Relaxed crystal structures

Fe6GaTe2 (Cmcm), relaxed in r2SCAN:
{"group": "Cmcm", "cell": {"a": 15.238, "b": 9.85, "c": 4.15}, "sites": [["Fe", "8g", 0.3297, 0.8389, 0.25], ["Fe", "8g", 0.4102, 0.0747, 0.25], ["Fe", "8g", 0.2544, 0.0757, 0.25], ["Te", "8g", 0.1422, 0.8409, 0.25], ["Ga", "4c", 0, 0.3579, 0.25]]}

Fe4Co2GaSb2 (Cmcm), relaxed in r2SCAN:
{"group": "Cmcm", "cell": {"a": 14.355, "b": 9.75, "c": 4.064}, "sites": [["Fe", "8g", 0.3161, 0.8228, 0.25], ["Fe", "8g", 0.4071, 0.0701, 0.25], ["Co", "8g", 0.2448, 0.0768, 0.25], ["Sb", "8g", 0.1229, 0.85, 0.25], ["Ga", "4c", 0, 0.3456, 0.25]]}

Mn2Rh4GaBi2 (Cmcm), relaxed in r2SCAN:
{"group": "Cmcm", "cell": {"a": 17.497, "b": 9.329, "c": 4.32}, "sites": [["Mn", "8g", 0.3354, 0.8799, 0.25], ["Rh", "8g", 0.4225, 0.1027, 0.25], ["Rh", "8g", 0.2489, 0.123, 0.25], ["Bi", "8g", 0.1493, 0.8544, 0.25], ["Ga", "4c", 0, 0.3636, 0.25]]}

Fe4Co2GaBi2 (Cmcm), relaxed in r2SCAN:
{"group": "Cmcm", "cell": {"a": 14.774, "b": 9.851, "c": 4.095}, "sites": [["Fe", "8g", 0.316, 0.8266, 0.25], ["Fe", "8g", 0.4103, 0.0681, 0.25], ["Co", "8g", 0.2521, 0.0766, 0.25], ["Bi", "8g", 0.1204, 0.8548, 0.25], ["Ga", "4c", 0, 0.3462, 0.25]]}

Fe18CoGa4Te4 (P4/mmm), relaxed in r2SCAN:
{"group": "P4/mmm", "cell": {"a": 10.564, "c": 3.639}, "sites": [["Co", "1a", 0, 0, 0], ["Ga", "4l", 0.2469, 0, 0], ["Fe", "4k", 0.1225, 0.1225, 0.5], ["Fe", "4j", 0.2438, 0.2438, 0], ["Fe", "8q", 0.372, 0.1215, 0.5], ["Fe", "2f", 0, 0.5, 0], ["Te", "4n", 0.263, 0.5, 0]]}

Fe28Ga5Te8 (P4/m), relaxed in r2SCAN:
{"group": "P4/m", "cell": {"a": 14.926, "c": 3.304}, "sites": [["Ga", "1d", 0.5, 0.5, 0.5], ["Ga", "4k", 0.3205, 0.4327, 0.5], ["Fe", "4k", 0.157, 0.3684, 0.5], ["Fe", "4j", 0.2731, 0.308, 0], ["Fe", "4k", 0.3963, 0.2687, 0.5], ["Fe", "4j", 0.2032, 0.488, 0], ["Fe", "4j", 0.4442, 0.3828, 0], ["Fe", "4j", 0.415, 0.967, 0], ["Fe", "4k", 0.4651, 0.084, 0.5], ["Te", "4j", 0.3331, 0.1365, 0], ["Te", "4j", 0.1038, 0.2447, 0]]}

Fe14Ru4IrGa4Te4 (P4/mmm), relaxed in r2SCAN:
{"group": "P4/mmm", "cell": {"a": 10.756, "c": 3.693}, "sites": [["Ir", "1a", 0, 0, 0], ["Ga", "4l", 0.2453, 0, 0], ["Ru", "4k", 0.1334, 0.1334, 0.5], ["Fe", "4j", 0.2501, 0.2501, 0], ["Fe", "8q", 0.3769, 0.1184, 0.5], ["Fe", "2f", 0, 0.5, 0], ["Te", "4n", 0.2587, 0.5, 0]]}

Fe16Ag2Ga5Te4 (P4/mmm), relaxed in r2SCAN:
{"group": "P4/mmm", "cell": {"a": 10.675, "c": 3.753}, "sites": [["Ga", "1a", 0, 0, 0], ["Ga", "4l", 0.2473, 0, 0], ["Fe", "4k", 0.1239, 0.1239, 0.5], ["Fe", "4j", 0.2448, 0.2448, 0], ["Fe", "8q", 0.3543, 0.1284, 0.5], ["Ag", "2f", 0, 0.5, 0], ["Te", "4n", 0.2645, 0.5, 0]]}

Fe8Co8Ga5Te4 (P4/mmm), relaxed in r2SCAN:
{"group": "P4/mmm", "cell": {"a": 10.297, "c": 3.764}, "sites": [["Ga", "1a", 0, 0, 0], ["Ga", "4l", 0.2555, 0, 0], ["Co", "4k", 0.1253, 0.1253, 0.5], ["Co", "4j", 0.2399, 0.2399, 0], ["Fe", "8q", 0.3687, 0.1225, 0.5], ["Te", "4n", 0.2546, 0.5, 0]]}

Fe19Ga3GeTe4 (Pmm2), relaxed in r2SCAN:
{"group": "Pmm2", "cell": {"a": 3.645, "b": 10.568, "c": 10.592}, "sites": [["Fe", "1a", 0, 0, -0.0003], ["Ge", "1a", 0, 0, 0.2467], ["Ga", "1a", 0, 0, 0.7528], ["Ga", "2g", 0, 0.2477, -0.0006], ["Fe", "2h", 0.5, 0.1241, 0.123], ["Fe", "2h", 0.5, 0.1234, 0.8766], ["Fe", "2g", 0, 0.2426, 0.243], ["Fe", "2g", 0, 0.243, 0.7567], ["Fe", "2h", 0.5, 0.1217, 0.3731], ["Fe", "2h", 0.5, 0.1214, 0.627], ["Fe", "2h", 0.5, 0.3726, 0.1214], ["Fe", "2h", 0.5, 0.3728, 0.8786], ["Fe", "1a", 0, 0, 0.5], ["Fe", "1b", 0, 0.5, 0], ["Te", "1b", 0, 0.5, 0.2631], ["Te", "1b", 0, 0.5, 0.7371], ["Te", "2g", 0, 0.264, 0.4998]]}
